Relaxed crystal structures

Ba2Ca2Ni3C5 (C2/m), relaxed in r2SCAN:
{"group": "C2/m", "cell": {"a": 11.419, "b": 3.873, "c": 10.493, "beta": 111.73}, "sites": [["Ba", "4i", 0.0873, 0, 0.388], ["Ca", "4i", 0.2624, 0, 0.853], ["Ni", "2a", 0, 0, 0], ["Ni", "4i", 0.4439, 0, 0.14], ["C", "2b", 0, 0.5, 0], ["C", "4i", 0.3315, 0, 0.3659], ["C", "4i", 0.3823, 0, 0.2748]]}

CaZnC3 (P6/mmm), relaxed in PBEsol:
{"group": "P6/mmm", "cell": {"a": 4.314, "c": 8.435}, "sites": [["Ca", "2e", 0, 0, 0.2733], ["Zn", "2d", "1/3", "2/3", 0.5], ["C", "6j", 0.3332, 0, 0]]}

CaBC5 (Amm2), relaxed in r2SCAN:
{"group": "Amm2", "cell": {"a": 4.442, "b": 7.677, "c": 4.452}, "sites": [["Ca", "2a", 0, 0, 0], ["B", "2b", 0.5, 0, 0.366], ["C", "2b", 0.5, 0, 0.7094], ["C", "4e", 0.5, 0.1721, 0.1907], ["C", "4e", 0.5, 0.1671, 0.8643]]}

CaB3C3 (P-62m), relaxed in PBEsol:
{"group": "P-62m", "cell": {"a": 4.667, "c": 4.378}, "sites": [["Ca", "1a", 0, 0, 0], ["B", "3g", 0.3379, 0, 0.5], ["C", "3g", 0.6699, 0, 0.5]]}

CaHgC4 (P6/mmm), relaxed in r2SCAN:
{"group": "P6/mmm", "cell": {"a": 4.955, "c": 8.108}, "sites": [["Ca", "2e", 0, 0, 0.2868], ["Hg", "2d", "1/3", "2/3", 0.5], ["C", "2c", "1/3", "2/3", 0], ["C", "6l", 0.1674, 0.3348, 0]]}

CaY2C6 (I4/mmm), relaxed in PBEsol:
{"group": "I4/mmm", "cell": {"a": 3.661, "c": 18.621}, "sites": [["Ca", "2a", 0, 0, 0], ["Y", "4e", 0, 0, 0.3335], ["C", "4e", 0, 0, 0.1342], ["C", "4e", 0, 0, 0.2037], ["C", "4e", 0, 0, 0.4659]]}

CaY2C6 (C2/m), relaxed in PBEsol:
{"group": "C2/m", "cell": {"a": 12.084, "b": 5.172, "c": 4.042, "beta": 99.12}, "sites": [["Ca", "2a", 0, 0, 0], ["Y", "4i", 0.3381, 0, 0.3298], ["C", "4i", 0.1377, 0, 0.5275], ["C", "4i", 0.2066, 0, 0.805], ["C", "4i", 0.4655, 0, 0.8608]]}

CaLu2C6 (C2/m), relaxed in r2SCAN:
{"group": "C2/m", "cell": {"a": 11.945, "b": 5.13, "c": 4.001, "beta": 99.22}, "sites": [["Ca", "2a", 0, 0, 0], ["Lu", "4i", 0.3396, 0, 0.3348], ["C", "4i", 0.1417, 0, 0.5354], ["C", "4i", 0.2109, 0, 0.8152], ["C", "4i", 0.4653, 0, 0.8591]]}

CaY2C6 (C2/m), relaxed in r2SCAN:
{"group": "C2/m", "cell": {"a": 12.232, "b": 5.245, "c": 4.079, "beta": 99.48}, "sites": [["Ca", "2a", 0, 0, 0], ["Y", "4i", 0.3384, 0, 0.3298], ["C", "4i", 0.1381, 0, 0.5309], ["C", "4i", 0.2062, 0, 0.8045], ["C", "4i", 0.4659, 0, 0.8624]]}
